Relaxed structures from a DFT study of interstitial H in amorphous Ga2O3

They can include metastable forms and reference structures, such as a clean host or a free molecule. Learned potentials proposed many of the starting structures, and made any amorphous part.

A periodic cell (Ga72HO108, charge +1), relaxed in HSE06:
181
Lattice="12.8044 0 0 0 12.8044 0 0 0 12.8044" pbc="T T T"
O 8.506 9.349 0.067
O 0.118 11.819 0.112
Ga 8.005 1.924 0.23
H 1.625 8.94 0.207
O 10.3 12.104 0.189
O 6.255 1.3 0.303
O 11.546 2.133 0.403
Ga 3.053 7.255 0.416
O 5.415 11.056 0.484
Ga 1.871 12.617 0.474
O 11.737 8.852 0.718
Ga 11.688 0.335 0.816
O 3.727 2.52 0.826
Ga 8.747 11.139 0.77
O 4.51 6.209 0.855
O 4.043 8.76 1.005
Ga 9.903 8.61 1.075
Ga 7.294 5.025 1.161
Ga 12.568 7.269 1.255
O 2.493 10.924 1.261
O 1.573 7.598 1.413
Ga 5.359 2.299 1.636
O 0.981 3.361 1.725
O 6.912 6.699 1.843
O 8.509 1.715 2
Ga 5.2 7.634 1.997
O 2.004 0.694 2.106
O 5.963 4.034 2.063
O 7.475 11.795 2.069
O 9.674 10.197 2.165
Ga 5.974 10.776 2.235
O 8.894 4.679 2.299
O 11.763 5.875 2.332
Ga 2.455 2.47 2.512
O 12.114 0.275 2.62
Ga 0.343 4.693 2.748
O 9.508 7.636 2.722
O 6.372 9.037 2.652
Ga 7.712 7.816 3.029
Ga 2.958 10.653 2.966
O 5.738 1.233 3.091
Ga 10.077 5.92 3.067
Ga 7.593 0.508 3.222
Ga 9.037 3.061 3.151
Ga 4.736 4.873 3.234
O 4.611 11.422 3.315
O 3.504 3.618 3.389
O 1.593 5.895 3.428
Ga 1.662 7.746 3.432
O 12.755 8.37 3.358
O 4.651 6.734 3.597
Ga 0.933 0.3 3.685
O 3.053 8.938 3.685
O 9.375 12.634 3.807
Ga 9.545 10.787 3.859
Ga 10.96 0.721 3.991
O 10.531 2.521 4.12
O 1.771 11.473 4.129
O 1.862 1.74 4.398
O 0.209 3.918 4.374
Ga 4.993 0.015 4.533
O 7.828 2.409 4.476
O 10.034 5.208 4.741
O 5.785 4.454 4.811
O 7.438 7.251 4.764
Ga 12.171 9.203 4.834
O 6.806 12.494 4.762
O 10.963 10.598 5.001
O 12.346 0.288 5.137
Ga 3.954 8.037 5.134
O 8.222 10.156 5.059
Ga 1.244 5.572 5.245
Ga 6.088 2.718 5.329
Ga 11.524 3.834 5.464
O 2.089 7.281 5.539
O 5.5 9.263 5.534
O 4.771 1.507 5.637
Ga 6.303 5.989 5.607
Ga 7.249 8.774 5.824
O 10.885 8.292 5.929
Ga 2.085 10.899 5.864
Ga 1.597 2.682 5.952
O 0.726 9.557 6.012
Ga 8.749 2.143 6.103
O 12.38 5.621 6.051
O 3.917 11.922 6.11
Ga 7.733 11.728 6.15
O 2.218 4.454 6.312
O 4.868 6.841 6.342
Ga 9.184 5.162 6.373
O 8.927 0.397 6.496
O 3.172 9.458 6.54
O 9.921 3.456 6.585
O 12.647 2.823 6.693
Ga 12.353 12.479 6.847
O 7.146 2.706 6.926
O 7.527 5.617 6.926
Ga 11.57 6.946 6.945
Ga 10.421 9.865 6.87
Ga 4.837 10.3 6.942
O 1.32 11.995 7.164
Ga 3.951 0.677 7.263
Ga 1.651 8.371 7.268
O 2.58 1.922 7.396
O 6.293 11.393 7.354
O 7.71 8.309 7.538
O 8.918 10.919 7.489
O 11.695 10.967 7.638
O 10.165 6.025 7.672
O 11.203 0.73 7.881
Ga 2.555 5.182 7.987
O -0.001 7.698 8.046
Ga 4.644 7.331 8.1
O 2.835 6.988 8.212
Ga 9.544 12.664 8.244
O 5.374 0.929 8.443
Ga 12.001 2.35 8.362
O 3.941 4.044 8.469
O 4.999 9.064 8.52
Ga 6.832 2.041 8.611
Ga 7.64 6.679 8.641
O 10.311 9.165 8.687
Ga 8.45 9.457 8.926
Ga 1.732 11.299 8.882
O 7.942 0.572 9.036
O 1.83 9.439 8.994
O 3.222 12.366 8.968
Ga 2.334 2.713 9.113
O 5.788 6.263 9.11
Ga 6.493 12.138 9.1
O 0.7 1.775 9.318
O 10.793 3.31 9.32
O 1.47 4.432 9.282
Ga 10.252 5.039 9.282
O 8.437 5.227 9.497
Ga 11.412 10.657 9.463
Ga 5.268 4.477 9.578
Ga 12.284 7.795 9.834
O 7.045 10.433 9.792
O 6.691 3.346 9.89
O 9.934 11.713 9.868
O 8.226 7.903 9.992
O 0.3 11.725 9.971
O 11.196 6.345 10.197
Ga 5.566 9.39 10.305
Ga 3.811 0.304 10.544
O 1.034 7.077 10.519
Ga 2.411 8.466 10.538
O 3.425 2.148 10.555
Ga 0.24 0.63 10.696
O 11.933 9.418 10.749
O 5.541 12.494 10.693
O 11.283 0.992 10.827
Ga 0.859 5.228 10.994
O 3.873 9.78 10.96
Ga 7.919 4.427 11.117
Ga 9.661 0.012 11.346
O 4.751 4.669 11.334
Ga 10.8 2.752 11.388
O 12.411 3.818 11.397
O 3.428 7.13 11.425
O 9.079 1.772 11.599
O 9.811 4.41 11.555
O 6.065 8.154 11.581
Ga 7.954 7.791 11.828
Ga 5.239 6.444 11.87
Ga 3.538 3.408 12.019
Ga 10.784 5.917 11.995
O 3.166 12.228 12.02
O 7.14 5.958 12.053
O 1.525 9.36 12.135
O 8.003 12.124 12.146
O 1.162 1.283 12.184
O 1.96 4.282 12.173
Ga 12.596 10.084 12.368
Ga 6.234 12.412 12.375
O 12.471 6.119 12.628
O 9.577 7.079 12.736
Ga 3.737 10.422 12.717
Ga 0.487 2.956 12.782
O 7.532 3.651 12.763

A periodic cell (Ga72HO108, charge -1), relaxed in r2SCAN:
181
Lattice="12.8044 0 0 0 12.8044 0 0 0 12.8044" pbc="T T T"
Ga 8.073 1.919 0.236
O 8.434 9.28 0.216
O 6.325 1.265 0.289
Ga 2.895 7.595 0.337
O 0.133 11.9 0.291
O 11.545 2.206 0.449
O 10.117 12.422 0.442
O 5.355 11.095 0.457
Ga 1.863 12.674 0.533
O 3.753 2.503 0.812
O 4.363 6.351 0.834
O 11.829 8.743 0.83
Ga 8.774 11.123 0.815
Ga 11.69 0.401 0.905
Ga 9.989 8.611 1.032
Ga 7.275 5.029 1.113
O 4.008 8.907 1.073
Ga 12.608 7.135 1.187
O 2.449 10.977 1.273
O 1.569 7.378 1.541
Ga 5.403 2.274 1.59
O 1.027 3.364 1.729
O 6.861 6.685 1.828
O 8.482 1.746 2.032
O 5.929 4.045 2.01
Ga 5.133 7.651 1.977
O 7.46 11.762 2.07
O 2.059 0.716 2.171
O 8.883 4.669 2.224
O 9.784 10.207 2.168
Ga 5.927 10.766 2.187
O 11.768 5.789 2.322
Ga 2.506 2.481 2.497
O 6.331 9.032 2.64
O 12.146 0.373 2.711
O 9.507 7.625 2.673
Ga 0.323 4.602 2.835
Ga 10.064 5.909 3.015
Ga 7.706 7.834 2.953
Ga 2.934 10.614 2.951
O 5.723 1.205 3.054
Ga 7.593 0.482 3.207
Ga 8.996 3.102 3.185
Ga 4.72 4.888 3.201
O 4.587 11.397 3.319
O 3.513 3.614 3.431
O 1.566 5.79 3.532
Ga 1.634 7.671 3.453
O 12.736 8.306 3.503
O 4.654 6.741 3.608
Ga 0.96 0.317 3.745
O 3.025 8.904 3.681
O 9.376 12.612 3.809
Ga 9.606 10.767 3.872
Ga 10.957 0.692 4.081
O 1.741 11.438 4.132
O 10.431 2.471 4.222
O 0.158 3.645 4.361
Ga 4.973 0.02 4.506
O 1.969 1.665 4.496
O 7.771 2.428 4.476
O 9.887 5.131 4.66
O 7.467 7.257 4.715
O 5.784 4.474 4.777
O 6.793 12.5 4.752
Ga 12.191 9.246 4.904
O 8.232 10.158 5.009
Ga 3.986 8.066 5.112
O 11.002 10.657 5.073
O 12.359 0.301 5.229
Ga 6.055 2.745 5.34
Ga 1.259 5.596 5.326
Ga 11.491 3.738 5.468
O 5.549 9.284 5.508
O 4.763 1.509 5.63
Ga 6.301 6.021 5.554
O 2.104 7.274 5.551
O 12.275 5.574 5.802
Ga 7.295 8.77 5.797
Ga 2.108 10.908 5.873
Ga 1.541 2.663 5.96
O 10.859 8.336 5.986
Ga 8.732 2.147 6.079
O 0.738 9.581 6.091
Ga 7.745 11.721 6.117
O 3.909 11.921 6.095
O 2.184 4.429 6.347
Ga 9.127 5.144 6.33
O 4.885 6.869 6.326
O 8.923 0.403 6.471
O 3.219 9.439 6.487
O 9.892 3.46 6.619
O 12.628 2.853 6.775
Ga 11.55 6.874 6.808
O 7.132 2.749 6.92
O 7.492 5.638 6.914
Ga 4.867 10.293 6.934
Ga 12.338 12.38 6.912
Ga 10.451 9.862 7.017
Ga 1.702 8.329 7.23
O 1.336 11.996 7.184
Ga 3.927 0.671 7.252
O 6.296 11.419 7.333
O 2.562 1.916 7.407
O 7.728 8.316 7.527
O 8.911 10.918 7.464
O 10.165 5.987 7.609
O 11.735 10.907 7.83
O 11.184 0.699 7.871
O 0.13 7.392 7.852
Ga 2.606 5.141 8.016
Ga 4.662 7.333 8.099
O 2.875 6.948 8.187
Ga 9.509 12.691 8.245
O 5.343 0.959 8.427
Ga 12 2.274 8.413
O 4.037 4.045 8.406
O 5.024 9.069 8.506
Ga 6.793 2.081 8.599
Ga 7.641 6.697 8.639
O 10.235 9.163 8.807
O 1.891 9.396 8.899
Ga 1.742 11.263 8.891
O 3.251 12.338 8.949
O 7.896 0.619 8.989
Ga 8.395 9.485 8.957
Ga 2.292 2.629 9.126
O 5.804 6.289 9.129
Ga 6.471 12.173 9.081
Ga 10.245 4.956 9.203
O 10.732 3.211 9.322
O 1.504 4.344 9.267
O 0.691 1.665 9.351
O 8.448 5.234 9.476
Ga 5.273 4.512 9.596
Ga 12.414 7.596 9.625
Ga 11.308 10.569 9.733
O 7.001 10.463 9.785
O 9.828 11.773 9.823
O 6.686 3.362 9.912
O 8.15 7.917 10.014
H 12.422 9.068 10.039
O 11.242 6.239 10.092
O 0.411 11.637 10.087
Ga 5.536 9.407 10.322
O 1.117 6.92 10.411
Ga 3.808 0.287 10.54
O 3.442 2.141 10.541
Ga 2.329 8.53 10.534
O 5.557 12.546 10.689
Ga 0.277 0.533 10.785
O 11.322 0.916 10.918
O 3.863 9.882 10.912
Ga 0.861 5.158 10.974
Ga 7.919 4.427 11.105
O 12.424 3.732 11.319
O 4.711 4.703 11.342
Ga 10.796 2.703 11.401
O 3.427 7.247 11.396
Ga 9.701 12.733 11.407
O 9.805 4.38 11.545
O 11.204 10.295 11.532
O 9.076 1.726 11.561
O 6.034 8.192 11.631
Ga 10.778 5.908 11.902
Ga 5.148 6.497 11.909
Ga 7.921 7.798 11.863
Ga 3.533 3.398 12.008
O 3.117 12.267 12.019
O 7.107 5.956 12.051
O 1.55 9.254 12.104
O 8.02 11.949 12.089
O 1.197 1.322 12.215
O 1.95 4.244 12.173
Ga 6.285 12.373 12.351
O 12.472 6.024 12.546
Ga 12.713 10.091 12.503
O 7.521 3.626 12.741
O 9.608 7.086 12.66
Ga 3.631 10.467 12.681
Ga 0.482 2.974 12.789

A periodic cell (Ga72HO108, charge -1), relaxed in HSE06:
181
Lattice="12.8044 0 0 0 12.8044 0 0 0 12.8044" pbc="T T T"
Ga 8.071 1.928 0.244
O 8.444 9.278 0.201
O 6.33 1.271 0.294
Ga 2.892 7.624 0.339
O 0.142 11.882 0.313
O 11.556 2.188 0.448
O 10.134 12.395 0.439
O 5.375 11.105 0.461
Ga 1.865 12.667 0.53
O 3.76 2.506 0.805
O 4.357 6.369 0.829
O 11.816 8.74 0.83
Ga 8.777 11.114 0.815
Ga 11.698 0.387 0.907
Ga 9.98 8.6 1.031
Ga 7.274 5.024 1.121
O 4.019 8.916 1.079
Ga 12.611 7.139 1.17
O 2.475 10.983 1.276
O 1.565 7.383 1.539
Ga 5.397 2.271 1.597
O 1.027 3.375 1.722
O 6.851 6.671 1.836
O 8.48 1.74 2.038
O 5.928 4.04 2.013
Ga 5.129 7.646 1.982
O 7.467 11.751 2.075
O 2.047 0.722 2.164
O 8.882 4.658 2.24
O 9.76 10.188 2.178
Ga 5.935 10.758 2.188
O 11.771 5.796 2.31
Ga 2.492 2.484 2.494
O 6.338 9.024 2.629
O 12.145 0.369 2.715
O 9.492 7.603 2.658
Ga 0.325 4.615 2.825
O 5.731 1.192 3.046
Ga 10.071 5.899 3.009
Ga 7.699 7.817 2.954
Ga 2.945 10.615 2.955
Ga 7.596 0.47 3.201
Ga 8.996 3.089 3.191
Ga 4.724 4.882 3.208
O 4.6 11.393 3.321
O 3.524 3.603 3.41
O 1.56 5.801 3.531
Ga 1.628 7.677 3.45
O 12.74 8.32 3.514
O 4.649 6.733 3.603
Ga 0.958 0.313 3.742
O 3.022 8.903 3.68
O 9.381 12.608 3.813
Ga 9.598 10.764 3.876
Ga 10.959 0.691 4.081
O 1.763 11.448 4.137
O 10.436 2.468 4.214
O 0.149 3.678 4.354
Ga 4.989 0.017 4.503
O 1.938 1.683 4.482
O 7.771 2.444 4.489
O 9.909 5.146 4.662
O 7.455 7.263 4.716
O 5.777 4.474 4.789
O 6.803 12.505 4.753
Ga 12.189 9.243 4.919
O 8.226 10.163 5.02
Ga 3.975 8.065 5.115
O 10.986 10.637 5.077
O 12.353 0.274 5.225
Ga 1.253 5.596 5.321
Ga 6.055 2.749 5.351
Ga 11.49 3.747 5.46
O 2.104 7.274 5.55
O 5.541 9.282 5.512
O 4.771 1.503 5.622
Ga 6.301 6.022 5.558
O 12.282 5.574 5.824
Ga 7.285 8.775 5.795
Ga 2.108 10.907 5.877
Ga 1.54 2.666 5.962
O 10.871 8.336 6.008
Ga 8.72 2.152 6.088
O 0.743 9.582 6.093
Ga 7.745 11.726 6.124
O 3.913 11.92 6.104
O 2.173 4.43 6.346
Ga 9.14 5.15 6.325
O 4.89 6.877 6.32
O 8.913 0.412 6.481
O 3.217 9.441 6.487
O 9.887 3.462 6.602
O 12.623 2.844 6.759
Ga 11.555 6.872 6.822
O 7.124 2.747 6.929
O 7.506 5.644 6.901
Ga 4.865 10.294 6.932
Ga 12.339 12.379 6.916
Ga 10.445 9.867 7.021
Ga 3.932 0.67 7.25
Ga 1.703 8.329 7.232
O 1.333 11.985 7.188
O 6.295 11.417 7.335
O 2.567 1.915 7.402
O 7.721 8.318 7.522
O 8.911 10.927 7.466
O 10.172 5.979 7.61
O 11.726 10.911 7.832
O 11.183 0.698 7.868
O 0.133 7.4 7.858
Ga 2.602 5.136 8.014
Ga 4.658 7.336 8.089
O 2.878 6.941 8.172
Ga 9.507 12.695 8.247
O 5.343 0.955 8.424
Ga 11.996 2.277 8.399
O 4.032 4.051 8.413
O 5.015 9.068 8.506
Ga 6.786 2.08 8.607
Ga 7.636 6.697 8.633
O 10.22 9.181 8.809
O 1.898 9.395 8.907
Ga 1.744 11.262 8.895
O 7.89 0.622 8.988
Ga 8.382 9.482 8.95
O 3.244 12.343 8.957
Ga 2.292 2.625 9.122
O 5.802 6.287 9.105
Ga 6.472 12.174 9.08
Ga 10.241 4.957 9.208
O 0.685 1.674 9.339
O 10.744 3.221 9.314
O 1.507 4.336 9.263
O 8.447 5.242 9.476
Ga 5.271 4.522 9.594
Ga 12.43 7.582 9.633
Ga 11.291 10.575 9.726
O 6.991 10.461 9.778
O 9.831 11.792 9.828
O 6.684 3.376 9.905
O 8.142 7.917 10.005
O 11.24 6.239 10.087
H 12.421 9.05 10.059
O 0.417 11.647 10.082
Ga 5.529 9.404 10.319
O 1.129 6.899 10.409
Ga 3.811 0.286 10.542
O 3.438 2.137 10.537
Ga 2.323 8.534 10.544
O 5.562 12.557 10.69
Ga 0.272 0.542 10.766
O 11.322 0.922 10.918
O 3.867 9.887 10.928
Ga 0.864 5.143 10.972
Ga 7.918 4.441 11.107
O 12.42 3.733 11.332
O 4.703 4.712 11.335
Ga 10.8 2.702 11.405
O 3.426 7.266 11.404
Ga 9.708 12.736 11.417
O 9.806 4.381 11.529
O 11.22 10.292 11.517
O 9.088 1.724 11.587
O 6.035 8.184 11.613
Ga 10.777 5.911 11.891
Ga 5.14 6.503 11.914
Ga 7.921 7.797 11.852
Ga 3.538 3.395 12.002
O 3.134 12.277 12.03
O 7.102 5.957 12.055
O 1.536 9.233 12.111
O 8.026 11.959 12.103
O 1.187 1.305 12.208
O 1.947 4.22 12.16
Ga 6.293 12.385 12.349
O 12.466 6.032 12.536
Ga 12.71 10.087 12.505
O 9.605 7.085 12.646
O 7.536 3.636 12.742
Ga 3.661 10.484 12.69
Ga 0.484 2.958 12.787

A periodic cell (Ga72HO108, charge -1), relaxed in r2SCAN:
181
Lattice="12.8044 0 0 0 12.8044 0 0 0 12.8044" pbc="T T T"
O 8.52 9.309 0.032
Ga 0.464 2.987 0.074
O 0.121 11.761 0.07
O 10.237 12.117 0.248
O 6.248 1.262 0.306
Ga 7.985 1.934 0.251
Ga 2.869 7.565 0.293
O 5.295 11.084 0.4
O 11.527 2.09 0.496
Ga 1.841 12.643 0.521
Ga 11.69 0.269 0.831
O 3.705 2.541 0.832
O 4.383 6.333 0.782
O 11.822 8.785 0.778
Ga 8.708 11.095 0.759
Ga 9.963 8.576 1.01
O 4.019 8.88 0.974
Ga 7.251 5.026 1.075
O 2.427 10.985 1.26
Ga 12.623 7.197 1.379
Ga 5.35 2.298 1.607
O 1.638 7.279 1.606
O 1.014 3.46 1.779
O 6.878 6.697 1.787
Ga 5.149 7.654 1.879
O 8.481 1.743 2.019
O 8.905 4.614 2.041
O 7.419 11.775 2.013
O 5.947 4.043 2.054
O 9.668 10.147 2.131
Ga 5.875 10.789 2.14
O 1.983 0.747 2.154
O 11.694 5.808 2.385
Ga 2.466 2.52 2.522
O 6.329 9.053 2.573
O 12.108 0.248 2.651
O 9.494 7.625 2.669
Ga 7.69 7.847 2.931
Ga 2.927 10.661 2.945
O 5.68 1.181 3.022
Ga 0.212 4.597 2.965
Ga 9.962 5.869 2.979
Ga 7.561 0.494 3.182
Ga 8.916 3.162 3.201
Ga 4.749 4.883 3.246
O 4.575 11.447 3.282
O 3.517 3.631 3.445
O 0.025 8.29 3.425
O 4.67 6.752 3.514
Ga 1.767 7.635 3.504
O 3.115 8.964 3.612
Ga 0.922 0.35 3.742
O 1.36 5.788 3.756
Ga 9.565 10.711 3.83
O 9.344 12.539 3.772
Ga 10.909 0.664 3.992
O 1.73 11.479 4.123
O 10.218 2.337 4.33
O 12.684 3.412 4.259
O 7.694 2.38 4.424
Ga 4.962 0.064 4.497
O 1.945 1.706 4.498
O 9.415 5.041 4.51
O 7.448 7.31 4.689
O 6.782 12.5 4.733
O 5.805 4.496 4.821
Ga 12.216 9.07 4.911
Ga 4.159 7.997 4.955
O 10.965 10.472 5.009
O 8.238 10.165 5.052
O 12.29 0.251 5.169
Ga 6.109 2.767 5.383
O 2.429 7.351 5.413
O 5.491 9.346 5.453
O 4.778 1.581 5.625
Ga 1.111 5.806 5.581
Ga 6.476 5.974 5.598
Ga 11.617 3.682 5.668
Ga 7.221 8.798 5.766
Ga 2.072 10.93 5.848
Ga 8.875 2.162 5.93
O 12.01 5.537 5.884
Ga 1.669 2.705 6.012
O 0.782 9.5 6.048
O 3.946 12.012 6.041
Ga 7.763 11.778 6.099
O 11.034 8.225 6.158
Ga 9.355 5.213 6.326
O 5.069 6.902 6.296
O 2.1 4.497 6.4
O 8.962 0.419 6.481
O 9.993 3.475 6.647
O 3.188 9.657 6.654
Ga 10.418 9.868 6.844
O 7.266 2.745 6.889
O 12.74 2.748 6.855
O 7.666 5.623 6.929
Ga 4.869 10.37 6.91
Ga 12.338 12.443 6.885
Ga 3.981 0.72 7.231
Ga 1.899 8.352 7.186
O 1.311 12.018 7.158
O 0.876 6.745 7.283
Ga 11.778 6.945 7.324
O 6.338 11.426 7.334
O 2.626 1.948 7.453
O 7.693 8.313 7.473
O 8.921 10.932 7.471
O 11.693 10.897 7.714
O 10.172 6.03 7.761
O 11.227 0.69 7.946
Ga 2.308 5.409 8.102
Ga 4.832 7.336 8.062
O 3.064 7.109 8.347
Ga 9.544 12.668 8.255
O 5.43 0.988 8.376
Ga 12.05 2.283 8.509
O 5.146 9.091 8.457
Ga 6.914 2.088 8.556
O 3.761 4.188 8.557
Ga 7.721 6.609 8.616
O 10.084 9.225 8.735
Ga 8.204 9.525 8.848
Ga 1.798 11.262 8.838
O 1.701 9.394 8.915
O 3.3 12.328 8.912
O 7.966 0.587 9.046
H 10.205 8.291 8.96
Ga 2.345 2.823 9.129
O 5.884 6.21 9.085
Ga 6.445 12.224 9.08
O 1.296 4.444 9.318
Ga 10.282 4.945 9.307
O 0.768 1.757 9.427
O 10.755 3.198 9.399
Ga 5.207 4.483 9.57
O 8.482 5.185 9.555
Ga 11.563 10.746 9.594
Ga 12.261 7.7 9.678
O 6.648 3.352 9.849
O 6.982 10.523 9.819
O 8.216 7.91 9.931
O 9.976 11.694 9.874
O 0.393 11.748 9.963
O 11.27 6.135 10.309
Ga 5.519 9.418 10.291
O 1.016 7.024 10.389
Ga 2.371 8.436 10.434
Ga 3.76 0.322 10.526
O 3.43 2.169 10.557
O 5.515 12.596 10.674
Ga 0.294 0.609 10.801
O 11.966 9.394 10.785
O 3.836 9.857 10.82
O 11.316 0.934 10.909
Ga 0.74 5.24 11.046
Ga 7.88 4.394 11.12
O 4.744 4.675 11.346
O 3.421 7.167 11.348
Ga 9.646 12.764 11.369
Ga 10.768 2.69 11.497
O 12.329 3.792 11.503
O 6.058 8.174 11.545
O 9.054 1.717 11.62
O 9.734 4.312 11.718
Ga 7.945 7.762 11.79
Ga 5.15 6.481 11.863
O 3.025 12.222 11.94
Ga 3.51 3.438 12.023
O 7.116 5.961 12.033
O 1.907 4.251 12.146
Ga 10.792 5.794 12.086
O 1.735 9.156 12.149
O 7.975 12.031 12.087
O 1.156 1.317 12.289
Ga 6.218 12.395 12.342
Ga 0.044 9.898 12.408
Ga 3.559 10.405 12.619
O 7.339 3.593 12.697
O 12.496 6.104 12.683
O 9.591 7.052 12.693

A periodic cell (Ga72HO108, charge -1), relaxed in HSE06:
181
Lattice="12.8044 0 0 0 12.8044 0 0 0 12.8044" pbc="T T T"
O 8.523 9.3 0.03
Ga 0.466 2.981 0.072
O 0.127 11.751 0.095
Ga 7.973 1.932 0.244
O 10.243 12.106 0.245
O 6.241 1.264 0.301
Ga 2.871 7.581 0.299
O 5.306 11.086 0.404
O 11.539 2.076 0.491
Ga 1.842 12.646 0.526
Ga 11.692 0.26 0.835
O 3.708 2.547 0.827
O 4.378 6.344 0.777
O 11.816 8.777 0.77
Ga 8.714 11.082 0.759
Ga 9.956 8.563 1.011
O 4.024 8.885 0.98
Ga 7.249 5.014 1.081
Ga 12.624 7.193 1.348
O 2.45 11.002 1.271
Ga 5.34 2.287 1.617
O 1.631 7.28 1.602
O 1.018 3.488 1.767
O 6.862 6.674 1.798
Ga 5.142 7.647 1.884
O 8.462 1.723 2.009
O 7.422 11.753 2.01
O 5.949 4.03 2.056
O 8.896 4.601 2.064
O 9.665 10.13 2.133
Ga 5.877 10.774 2.14
O 1.968 0.766 2.156
O 11.689 5.837 2.361
Ga 2.45 2.54 2.512
O 6.331 9.037 2.565
O 12.103 0.245 2.654
O 9.471 7.604 2.652
Ga 7.677 7.822 2.933
O 5.679 1.147 3.007
Ga 0.188 4.611 2.952
Ga 9.968 5.86 2.981
Ga 2.932 10.663 2.957
Ga 7.558 0.47 3.171
Ga 8.9 3.13 3.188
Ga 4.761 4.874 3.254
O 4.587 11.429 3.292
O 3.548 3.603 3.427
O 0.031 8.304 3.442
O 4.661 6.742 3.512
Ga 1.755 7.632 3.498
O 3.106 8.96 3.609
Ga 0.913 0.365 3.743
O 1.348 5.777 3.758
Ga 9.56 10.69 3.832
O 9.343 12.511 3.765
Ga 10.9 0.646 3.99
O 1.758 11.509 4.137
O 12.495 3.409 4.152
O 10.146 2.277 4.325
O 7.664 2.393 4.417
Ga 4.979 0.053 4.499
O 1.876 1.77 4.489
O 9.443 5.067 4.525
O 7.432 7.308 4.692
O 6.793 12.498 4.734
O 5.795 4.499 4.839
Ga 4.153 7.993 4.949
Ga 12.223 9.073 4.926
O 10.954 10.453 5.015
O 8.231 10.16 5.058
O 12.282 0.228 5.165
Ga 6.106 2.77 5.394
O 2.424 7.353 5.4
O 5.485 9.336 5.46
O 4.782 1.572 5.621
Ga 1.14 5.824 5.588
Ga 6.471 5.975 5.61
Ga 11.631 3.719 5.67
Ga 7.215 8.796 5.766
Ga 8.874 2.153 5.904
O 12.054 5.547 5.892
Ga 2.074 10.934 5.856
Ga 1.699 2.702 6.048
O 0.788 9.509 6.058
Ga 7.768 11.774 6.103
O 3.959 12.011 6.054
O 11.05 8.23 6.174
Ga 9.348 5.204 6.331
O 5.066 6.907 6.295
O 2.108 4.501 6.406
O 8.951 0.419 6.487
O 10 3.47 6.618
O 3.188 9.661 6.655
O 12.752 2.763 6.836
O 7.272 2.74 6.887
O 7.668 5.631 6.933
Ga 10.424 9.867 6.855
Ga 4.873 10.367 6.91
Ga 12.339 12.439 6.884
Ga 4 0.714 7.238
Ga 1.901 8.365 7.205
O 1.31 12.018 7.164
O 0.893 6.759 7.291
Ga 11.79 6.945 7.326
O 6.342 11.421 7.336
O 2.65 1.946 7.468
O 7.682 8.314 7.473
O 8.928 10.93 7.472
O 10.195 6.008 7.748
O 11.691 10.903 7.722
O 11.232 0.694 7.935
Ga 2.311 5.417 8.11
Ga 4.832 7.343 8.057
O 3.071 7.11 8.34
Ga 9.548 12.67 8.251
O 5.445 0.984 8.376
Ga 12.049 2.292 8.487
O 5.14 9.093 8.461
Ga 6.923 2.089 8.554
O 3.759 4.193 8.569
Ga 7.714 6.61 8.621
O 10.079 9.227 8.738
Ga 8.2 9.522 8.842
Ga 1.8 11.273 8.845
O 1.719 9.407 8.929
O 3.297 12.337 8.925
O 7.97 0.588 9.043
H 10.207 8.298 8.958
Ga 2.352 2.833 9.141
O 5.881 6.211 9.072
Ga 6.455 12.224 9.081
O 1.305 4.451 9.321
Ga 10.287 4.948 9.303
O 0.765 1.773 9.412
O 10.768 3.208 9.385
Ga 5.21 4.49 9.57
O 8.491 5.198 9.558
Ga 11.569 10.762 9.599
Ga 12.267 7.702 9.682
O 6.656 3.368 9.833
O 6.978 10.517 9.811
O 8.214 7.911 9.925
O 9.988 11.711 9.872
O 0.396 11.767 9.963
O 11.272 6.133 10.304
Ga 5.515 9.418 10.291
O 1.017 7.029 10.399
Ga 3.769 0.322 10.536
Ga 2.363 8.45 10.456
O 3.431 2.169 10.561
O 5.523 12.596 10.675
Ga 0.291 0.632 10.786
O 11.98 9.411 10.782
O 3.841 9.859 10.84
O 11.316 0.94 10.909
Ga 0.737 5.238 11.049
Ga 7.886 4.407 11.121
O 4.741 4.684 11.341
O 3.419 7.184 11.358
Ga 9.651 12.763 11.376
Ga 10.772 2.687 11.502
O 12.329 3.785 11.506
O 6.06 8.164 11.529
O 9.064 1.71 11.635
O 9.738 4.309 11.71
Ga 7.946 7.76 11.782
Ga 5.145 6.487 11.866
Ga 3.514 3.442 12.023
O 7.117 5.962 12.038
O 3.038 12.232 11.954
O 1.905 4.237 12.13
Ga 10.79 5.794 12.072
O 7.98 12.03 12.096
O 1.729 9.161 12.163
O 1.151 1.31 12.282
Ga 6.224 12.395 12.343
Ga 0.04 9.902 12.414
Ga 3.573 10.418 12.631
O 7.35 3.597 12.692
O 12.494 6.096 12.665
O 9.594 7.052 12.678
